Relaxed structures from a DFT study of these cases:
- Ge in place of one Mo atom 0.6 Å below the Si-terminated Mo3Si(110) surface
- Ge in place of one Mo atom 1.5 Å below the Si-terminated Mo3Si(110) surface
- Ge in place of one Mo atom 2.4 Å below the Si-terminated Mo3Si(110) surface
- Ge in place of one Mo atom 4.1 Å below the Si-terminated Mo3Si(110) surface

They can include metastable forms, forms that only their symmetry keeps from distorting, and reference structures, such as a clean host or a free molecule. Many lattices were held, and may come from another functional. Learned potentials proposed many of the starting structures, and made any amorphous part.

A slab (1 Ge, 35 Mo and 16 Si atoms), relaxed in rev-vdW-DF2 with the first 16 atoms held:
52
Lattice="8.4742 0 0 -2.8247 7.9895 0 0 0 23.9" pbc="T T F"
Si 0 0 5.5
Si 4.237 0 5.5
Si -1.412 3.995 5.5
Si 2.825 3.995 5.5
Mo 6.356 1.498 6.365
Mo 0.706 2.497 6.365
Mo 0.706 5.493 6.365
Mo 3.531 6.491 6.365
Mo 2.119 0 7.23
Mo 3.531 1.997 7.23
Mo 4.943 3.995 7.23
Mo -2.119 5.992 7.23
Mo 7.768 0.499 8.095
Mo -0.706 3.495 8.095
Mo 2.119 4.494 8.095
Mo 2.119 7.49 8.095
Si 1.413 2.004 8.93
Si 5.645 2.001 8.946
Si 0.004 5.989 8.924
Si 4.231 5.989 8.93
Mo 3.511 0.511 9.831
Mo 3.549 3.482 9.838
Mo 6.338 4.508 9.831
Mo -2.105 7.48 9.827
Mo 6.356 0.001 10.663
Mo 7.767 1.997 10.663
Mo 0.706 3.997 10.667
Mo 2.116 5.992 10.667
Mo 2.107 1.506 11.543
Mo 4.932 5.501 11.544
Mo -0.703 6.489 11.535
Mo 4.976 2.473 11.591
Si 4.242 0.012 12.409
Si 8.463 0.008 12.388
Si 2.827 3.993 12.408
Si 7.052 3.986 12.408
Mo 0.785 5.437 13.242
Mo 0.61 2.544 13.269
Mo 3.454 6.567 13.269
Mo 6.455 1.428 13.356
Mo 3.526 2.015 14.089
Mo 4.925 3.993 14.089
Mo -2.097 5.978 14.102
Mo -0.686 7.973 14.102
Mo 2.167 4.459 15.044
Mo -0.839 3.556 15.055
Mo 2.017 7.595 15.055
Ge 8.018 0.321 15.238
Si 0.057 5.952 15.629
Si 5.587 2.041 15.714
Si 1.42 2.098 15.656
Si 4.144 5.95 15.656

A slab (1 Ge, 35 Mo and 16 Si atoms), relaxed in rev-vdW-DF2 with the first 16 atoms held:
52
Lattice="8.4742 0 0 -2.8247 7.9895 0 0 0 23.9" pbc="T T F"
Si 0 0 5.5
Si 4.237 0 5.5
Si -1.412 3.995 5.5
Si 2.825 3.995 5.5
Mo 6.356 1.498 6.365
Mo 0.706 2.497 6.365
Mo 0.706 5.493 6.365
Mo 3.531 6.491 6.365
Mo 2.119 0 7.23
Mo 3.531 1.997 7.23
Mo 4.943 3.995 7.23
Mo -2.119 5.992 7.23
Mo 7.768 0.499 8.095
Mo -0.706 3.495 8.095
Mo 2.119 4.494 8.095
Mo 2.119 7.49 8.095
Si 1.409 2.004 8.933
Si 5.652 2 8.937
Si 0.003 5.985 8.933
Si 4.235 5.99 8.937
Mo 3.51 0.507 9.827
Mo 3.548 3.484 9.831
Mo 6.339 4.506 9.831
Mo -2.097 7.482 9.828
Mo 6.356 0 10.66
Mo -0.707 1.999 10.674
Mo 0.706 3.995 10.689
Mo 2.119 5.99 10.674
Mo 2.131 1.508 11.546
Mo 4.949 2.479 11.549
Mo 4.938 5.51 11.549
Mo -0.718 6.482 11.546
Si 4.225 0.01 12.426
Si -2.812 7.979 12.426
Si 2.904 4.005 12.46
Si 6.983 3.984 12.46
Mo 0.645 2.571 13.249
Mo 0.768 5.419 13.249
Mo 6.452 1.427 13.262
Mo 3.435 6.563 13.262
Mo 2.119 0 14.07
Mo 3.618 2.09 14.099
Mo 6.268 5.899 14.099
Mo 7.897 0.461 15.046
Mo 1.99 7.528 15.046
Mo -0.75 3.524 15.064
Mo 2.163 4.466 15.064
Ge 4.944 3.994 15.221
Si 1.421 2.016 15.602
Si -0.008 5.973 15.602
Si 5.787 1.782 15.721
Si 4.1 6.207 15.72

A slab (1 Ge, 35 Mo and 16 Si atoms), relaxed in rev-vdW-DF2 with the first 16 atoms held:
52
Lattice="8.4742 0 0 -2.8247 7.9895 0 0 0 23.9" pbc="T T F"
Si 0 0 5.5
Si 4.237 0 5.5
Si -1.412 3.995 5.5
Si 2.825 3.995 5.5
Mo 6.356 1.498 6.365
Mo 0.706 2.497 6.365
Mo 0.706 5.493 6.365
Mo 3.531 6.491 6.365
Mo 2.119 0 7.23
Mo 3.531 1.997 7.23
Mo 4.943 3.995 7.23
Mo -2.119 5.992 7.23
Mo 7.768 0.499 8.095
Mo -0.706 3.495 8.095
Mo 2.119 4.494 8.095
Mo 2.119 7.49 8.095
Si 1.412 2.004 8.936
Si 0.004 5.989 8.927
Si 4.231 5.99 8.936
Si 5.65 1.997 8.955
Mo 3.517 0.513 9.829
Mo 3.551 3.481 9.84
Mo 6.338 4.502 9.829
Mo -2.099 7.476 9.806
Mo -0.695 2.004 10.672
Mo 0.707 4.004 10.662
Mo 2.111 5.988 10.662
Mo 3.528 7.977 10.672
Mo -0.699 6.486 11.542
Mo 2.109 1.518 11.555
Mo 4.962 2.484 11.609
Mo 4.921 5.495 11.555
Si 4.182 0.001 12.412
Si 2.813 4.003 12.405
Si 7.042 4.046 12.412
Si -2.766 7.948 12.374
Ge 6.538 1.368 13.139
Mo 0.611 2.582 13.262
Mo 0.776 5.443 13.276
Mo 3.418 6.553 13.262
Mo 2.094 0.019 14.115
Mo 3.465 2.029 14.114
Mo 4.891 4.046 14.114
Mo 6.33 6.009 14.115
Mo 7.832 0.454 15.024
Mo -0.783 3.615 15.062
Mo 2.199 4.437 15.09
Mo 1.98 7.523 15.062
Si 5.737 1.936 15.501
Si 0.047 5.959 15.649
Si 1.293 2.052 15.655
Si 4.145 6.087 15.655

A slab (1 Ge, 35 Mo and 16 Si atoms), relaxed in rev-vdW-DF2 with the first 16 atoms held:
52
Lattice="8.4742 0 0 -2.8247 7.9895 0 0 0 23.9" pbc="T T F"
Si 0 0 5.5
Si 4.237 0 5.5
Si -1.412 3.995 5.5
Si 2.825 3.995 5.5
Mo 6.356 1.498 6.365
Mo 0.706 2.497 6.365
Mo 0.706 5.493 6.365
Mo 3.531 6.491 6.365
Mo 2.119 0 7.23
Mo 3.531 1.997 7.23
Mo 4.943 3.995 7.23
Mo -2.119 5.992 7.23
Mo 7.768 0.499 8.095
Mo -0.706 3.495 8.095
Mo 2.119 4.494 8.095
Mo 2.119 7.49 8.095
Si 1.42 2.015 8.941
Si 5.648 1.998 8.897
Si 0.008 5.986 8.928
Si 4.223 5.978 8.941
Mo 3.496 0.507 9.825
Mo 6.338 4.525 9.825
Mo -2.108 7.483 9.822
Mo 3.558 3.476 9.874
Mo -0.705 2.01 10.658
Mo 0.692 4.004 10.674
Mo 2.105 6.002 10.674
Mo 3.52 7.983 10.658
Mo -0.731 6.51 11.546
Mo 2.089 1.513 11.564
Ge 4.971 2.486 11.558
Mo 4.92 5.516 11.565
Si 8.439 0.025 12.411
Si -1.416 4.035 12.428
Si 2.796 4.015 12.43
Si 1.374 7.983 12.427
Mo 6.409 1.459 13.251
Mo 0.593 2.57 13.271
Mo 0.76 5.456 13.277
Mo 3.424 6.574 13.271
Mo 2.073 0.019 14.121
Mo 3.455 2.029 14.127
Mo 4.889 4.056 14.126
Mo 6.323 6.029 14.121
Mo 7.81 0.47 15.095
Mo -0.814 3.566 15.069
Mo 2.137 4.481 15.099
Mo 2.017 7.568 15.069
Si 5.666 1.986 15.599
Si 1.31 2.066 15.654
Si 0.029 5.972 15.652
Si 4.138 6.066 15.654
